Relaxed surfaces of Ca5Ge2N6 (C2/c)

Miller indices refer to the conventional cell with roughly a = 9.9 Å, b = 6.2 Å, c = 12.9 Å, beta = 100.3°. A slab's termination, or an adsorbate's site, needn't be the most stable one. Unless it was free, the lattice is the bulk crystal's, which may come from another functional.

A (110) slab (20 Ca, 8 Ge and 24 N atoms), relaxed in r2SCAN with the first 22 atoms held:
52
Lattice="5.9046 0 0 -1.8376 12.8569 0 0 0 24.0634" pbc="T T F"
N 1.151 4.944 9.925
Ge 2.147 12.007 9.936
Ca -0.816 6.497 10.374
N 3.933 0.94 10.606
Ca 1.255 9.313 10.707
Ca 1.401 0.147 11.15
N 2.72 7.326 11.103
N 3.106 10.939 11.101
Ge 2.292 5.468 11.243
Ca -0.088 3.267 11.404
N 3.851 4.486 11.395
N 0.216 8.371 12.668
Ca 4.155 9.59 12.66
Ge 1.775 7.389 12.82
Ca 2.666 12.71 12.914
N 0.961 1.918 12.963
N 1.347 5.531 12.96
Ca 2.812 3.544 13.356
N 0.134 11.917 13.457
Ca 4.883 6.36 13.689
Ge 1.92 0.85 14.127
N 2.916 7.913 14.139
N 3.299 8.836 7.637
Ca 1.555 10.147 7.554
Ge 4.717 7.762 7.82
N 4.014 2.411 7.949
Ca 2.374 0.657 7.969
Ca -0.299 4.074 8.094
N 4.376 6.042 8.148
N 2.971 12.295 8.254
Ca 2.097 6.843 8.581
N 0.243 8.455 8.696
Ge 5.063 1.25 8.872
Ca -1.485 10.447 9.043
N 0.822 1.812 9.33
N 0.483 11.423 9.461
Ca 2.752 3.057 9.76
Ca 1.315 9.799 14.304
N 3.584 1.434 14.602
N 3.245 11.045 14.734
Ca 5.552 2.41 15.02
Ge -0.995 11.607 15.191
N 3.824 4.402 15.367
Ca 1.97 6.014 15.483
N 1.096 0.562 15.81
N -0.309 6.815 15.915
Ca 4.366 8.783 15.97
N 0.053 10.446 16.114
Ca 1.693 12.2 16.094
Ge -0.65 5.095 16.243
N 0.768 4.02 16.427
Ca 2.512 2.71 16.509

A (11-1) slab (30 Ca, 12 Ge and 36 N atoms), relaxed in r2SCAN:
78
Lattice="5.9046 0 0 1.0181 13.4463 0 0 0 30.0594" pbc="T T F"
Ca 3.218 3.569 7.482
N 1.26 2.36 7.858
Ca 5.482 0.497 8.552
N 4.11 5.276 8.707
Ca 2.395 7.028 9.041
Ge 2.235 1.489 9.143
N 5.93 8.069 9.128
N 3.947 2.144 9.253
N 2.874 13.103 9.304
Ca 5.855 3.485 9.389
Ca 1.099 10.238 9.451
Ge 5.316 6.339 9.615
N 3.041 9.427 10.003
N 0.932 5.485 10.272
Ge 4.663 8.694 10.447
Ca 2.831 4.19 10.692
Ca 4.193 11.573 10.721
N 6.247 12.787 10.749
N 1.328 1.932 10.9
Ge 1.025 0.032 10.985
N 4.207 6.984 11.166
N 5.73 9.739 11.522
Ca 4.064 1.241 11.699
Ca 1.798 8.108 11.781
Ca 5.658 5.369 12.385
N 3.002 12.869 12.432
N 3.849 3.676 12.668
Ca 1.069 11.28 12.67
Ca 1.45 1.781 13.452
Ca 4.848 8.549 13.472
N 0.9 6.899 13.69
N 2.501 9.513 13.806
Ge 4.785 3.139 14.158
Ca 2.531 5.005 14.214
N 4.809 1.226 14.256
N 0.544 3.857 14.339
Ca 4.011 12.276 14.412
Ge 2.061 7.873 14.706
N 5.961 11.134 14.88
N 3.624 7.021 15.179
Ge 1.619 10.283 15.354
Ca 5.574 5.88 15.648
N 2.119 0.852 15.721
N 3.758 3.483 15.804
Ca 1.149 13.15 15.845
Ge 3.782 1.571 15.901
N 1.179 8.642 16.254
N 2.781 11.256 16.37
Ca 1.212 2.928 16.607
Ca 4.738 9.607 16.588
N 4.718 1.033 17.391
Ca 2.611 6.875 17.39
N 0.679 5.286 17.628
Ca 3.927 12.786 17.674
Ca 1.883 10.047 18.278
Ca 4.503 3.468 18.36
N 3.855 8.417 18.537
N 5.378 11.171 18.894
Ge 1.637 4.677 19.075
N 1.334 2.777 19.159
N 3.338 5.368 19.311
Ca 5.392 6.582 19.338
Ca 5.736 0.519 19.368
Ge 4.923 9.462 19.612
N 2.749 12.671 19.787
N 6.545 8.728 20.056
Ge 4.269 11.817 20.444
Ca 2.581 7.917 20.608
Ca 2.712 1.224 20.67
N 4.62 2.565 20.806
N 0.807 5.052 20.755
Ge 0.428 3.22 20.917
N 3.655 10.086 20.931
Ca 1.286 11.128 21.018
N 5.476 12.879 21.352
Ca 3.085 4.212 21.507
N 1.402 2.349 22.202
Ca 5.349 1.14 22.577

A (111) slab (30 Ca, 12 Ge and 36 N atoms), relaxed in r2SCAN:
78
Lattice="5.9046 0 0 1.2113 14.2553 0 0 0 28.8314" pbc="T T F"
Ca 2.466 2.706 7.904
N 3.23 0.293 8.128
N 1.234 4.641 8.291
Ge 3.326 13.105 8.296
N 3.848 11.386 8.518
Ge 1.52 6.397 8.624
Ca 5.382 1.106 8.738
Ca 4.81 5.342 8.897
N 6.005 7.479 8.884
Ca 4.292 9.034 9.026
Ca 5.928 12.192 9.17
N 1.93 13.512 9.377
N 3.938 3.007 9.501
N 2.968 6.743 9.651
Ca 2.629 0.862 10.467
Ca 1.977 4.324 10.647
N 0.747 2.148 10.684
Ca 1.401 8.459 10.706
Ca 2.937 11.658 10.787
Ge 5.096 3.08 10.918
N 6.163 10.57 10.879
N 5.509 4.859 11.456
N 3.415 9.284 11.451
N 5.017 13.377 11.482
Ca 4.175 6.902 11.673
Ca 5.713 0.504 12.232
Ge 5.056 9.629 12.156
Ge 6.031 11.988 12.153
N 4.179 2.528 12.573
N 5.986 8.201 12.808
N 1.761 12.423 12.812
Ge 4.617 4.326 13.088
N 3.054 5.31 13.242
N 4.941 11.031 13.462
Ca 2.43 10.126 13.636
Ca 3.784 13.246 13.555
Ca 1.854 3.068 13.706
Ca 1.084 6.418 13.751
N 0.985 0.858 14.292
N 5.744 4.331 14.539
Ca 4.876 2.121 15.125
Ca 6.856 13.026 15.081
Ca 5.511 9.318 15.195
Ca 4.157 6.198 15.277
N 3 8.413 15.369
N 4.887 14.134 15.589
Ge 2.112 0.862 15.744
N 6.18 7.021 16.02
N 1.955 11.243 16.024
N 2.55 2.66 16.259
Ca 1.017 4.685 16.599
Ge 1.91 7.456 16.678
Ge 2.885 9.815 16.675
Ca 3.766 12.542 17.159
N 2.924 6.067 17.35
N 1.221 0.33 17.376
N 4.525 10.16 17.38
Ge 1.633 2.109 17.914
Ca 5.004 7.786 18.044
N 1.777 8.874 17.952
N 5.983 3.04 18.148
Ca 6.54 10.986 18.126
Ca 4.752 0.865 18.184
Ca 4.1 4.327 18.364
N 4.973 12.701 19.18
N 2.791 2.182 19.33
N 6.011 5.932 19.454
Ca 2.012 7.252 19.661
Ca 3.649 10.41 19.805
N 1.936 11.965 19.948
Ca 3.131 14.102 19.934
Ca 1.347 4.083 20.093
Ge 6.421 13.047 20.207
N 4.093 8.058 20.313
N 5.495 0.547 20.54
Ge 4.615 6.339 20.536
N 3.499 4.896 20.703
Ca 4.264 2.483 20.928

A (112) slab (60 Ca, 24 Ge and 72 N atoms), relaxed in r2SCAN with the first 60 atoms held:
156
Lattice="11.8092 0 0 -1.6444 17.1623 0 0 0 26.6627" pbc="T T F"
N 2.72 6.418 11.199
N 8.624 6.418 11.199
Ca 5.588 0.293 11.368
Ca 11.493 0.293 11.368
Ca 4.383 9.991 11.437
Ca 10.288 9.991 11.437
N 1.347 3.867 11.606
N 7.252 3.867 11.606
N 3.183 12.116 11.978
N 9.088 12.116 11.978
Ca -0.19 13.077 12.02
Ca 5.715 13.077 12.02
Ca 1.255 8.244 12.074
Ca 7.16 8.244 12.074
N 0.484 10.646 12.365
N 6.389 10.646 12.365
Ge 1.775 5.437 12.61
Ge 7.679 5.437 12.61
N 4.007 1.78 12.684
N 9.911 1.78 12.684
Ca 4.883 4.093 12.687
Ca 10.788 4.093 12.687
Ca 1.124 16.714 12.861
Ca 7.028 16.714 12.861
N 0.216 6.314 13.077
N 6.121 6.314 13.077
Ge 2.147 10.862 13.074
Ge 8.052 10.862 13.074
N 2.172 14.699 13.298
N 8.076 14.699 13.298
N 3.106 9.309 13.365
N 9.011 9.309 13.365
N 0.802 0.531 13.585
N 6.707 0.531 13.585
Ge 3.131 13.146 13.589
Ge 9.035 13.146 13.589
Ca 4.155 7.294 13.802
Ca 10.059 7.294 13.802
Ca 2.039 2.752 13.975
Ca 7.944 2.752 13.975
N 2.916 5.065 13.979
N 8.821 5.065 13.979
Ge 5.148 1.408 14.053
Ge 11.053 1.408 14.053
N -1.111 13.362 14.298
N 4.794 13.362 14.298
Ca -0.436 10.931 14.643
Ca 5.468 10.931 14.643
Ca 4.023 15.763 14.589
Ca 9.927 15.763 14.589
N 2.095 11.892 14.684
N 8 11.892 14.684
N 5.575 2.979 15.057
N 11.48 2.979 15.057
Ca 0.895 14.016 15.226
Ca 6.799 14.016 15.226
Ca 1.335 6.552 15.295
Ca 7.239 6.552 15.295
N 4.203 0.428 15.464
N 10.108 0.428 15.464
Ca 7.424 13.702 7.601
Ca 3.485 4.949 7.657
N 4.068 7.031 8.133
N 10.079 7.156 8.111
N 0.198 15.611 8.147
Ca 2.55 15.934 8.109
N 6.205 15.462 8.151
Ca 4.056 11.842 8.28
Ca 10.296 11.784 8.297
Ca 9.479 16.457 8.417
N 9.464 13.951 8.452
Ca 7.828 7.322 8.606
N 1.403 5.155 8.71
N 3.434 13.954 8.673
Ca 1.818 7.528 8.802
Ge 4.557 8.579 8.836
Ge 10.476 8.688 8.84
N 7.057 5.16 8.901
Ge -0.595 14.232 9.13
N 3.282 9.823 9.178
N 9.24 9.981 9.187
N 6.081 12.601 9.206
Ge 5.162 14.274 9.192
Ca 0.111 3.213 9.269
Ca 6.113 3.115 9.442
N 0.914 1.025 9.546
N 0.158 12.638 9.611
Ge 6.254 16.6 9.634
N 6.962 0.996 9.675
Ge 0.248 16.63 9.72
N 3.996 3.991 9.808
N 6.001 8.603 9.93
Ca 10.955 6.143 10.044
N 0.09 8.708 10.004
Ca 7.24 10.775 9.975
N 9.962 3.985 10.07
Ca 1.364 10.824 10.092
Ge 2.391 4.847 10.216
Ge 8.33 4.831 10.151
Ca 5.255 6.12 10.208
N 7.968 16.763 10.295
N 1.945 16.746 10.375
Ca 2.87 2.035 10.698
Ca 8.838 2.029 10.709
N -0.855 15.315 10.734
Ca 2.611 14.322 10.826
Ca 8.586 14.42 10.786
N 5.282 15.214 10.848
N 5.901 8.794 15.815
Ca 8.572 9.686 15.837
N 0.229 8.692 15.929
Ca 2.597 9.588 15.876
Ca 3.989 4.816 15.954
Ca 9.957 4.81 15.965
N 9.238 7.262 16.287
Ge 10.436 1.998 16.447
N 3.215 7.245 16.367
Ca 7.573 0.725 16.454
Ge 4.498 2.015 16.512
Ca 1.872 0.702 16.618
N 2.866 2.861 16.593
Ca 9.819 13.184 16.571
Ca 3.943 13.233 16.687
N -0.717 15.3 16.658
N 5.182 15.405 16.733
N 8.831 2.854 16.854
Ge 10.935 7.378 16.943
N 5.866 5.85 16.988
Ge 4.929 7.408 17.028
N 0.105 5.82 17.117
N -0.784 11.369 17.051
Ca 6.714 3.731 17.221
Ca 0.907 3.632 17.393
Ge 6.021 9.734 17.471
Ge -0.031 9.776 17.532
N 5.102 11.407 17.457
N 1.943 14.027 17.476
N 7.901 14.185 17.485
N 5.77 1.686 17.762
Ge 0.707 15.32 17.823
Ge 6.626 15.429 17.826
Ca 9.364 16.479 17.86
N 11.424 1.69 17.953
N 7.749 10.054 17.99
Ca 3.355 16.685 18.057
Ca 1.704 7.55 18.246
N 1.719 10.057 18.211
Ca 0.887 12.224 18.366
Ca 7.127 12.165 18.383
N 10.985 8.397 18.516
N 4.978 8.546 18.511
N 7.115 16.977 18.53
Ca 8.633 8.074 18.553
N 1.104 16.851 18.552
Ca 9.342 1.896 19.005
Ca 3.759 10.306 19.062
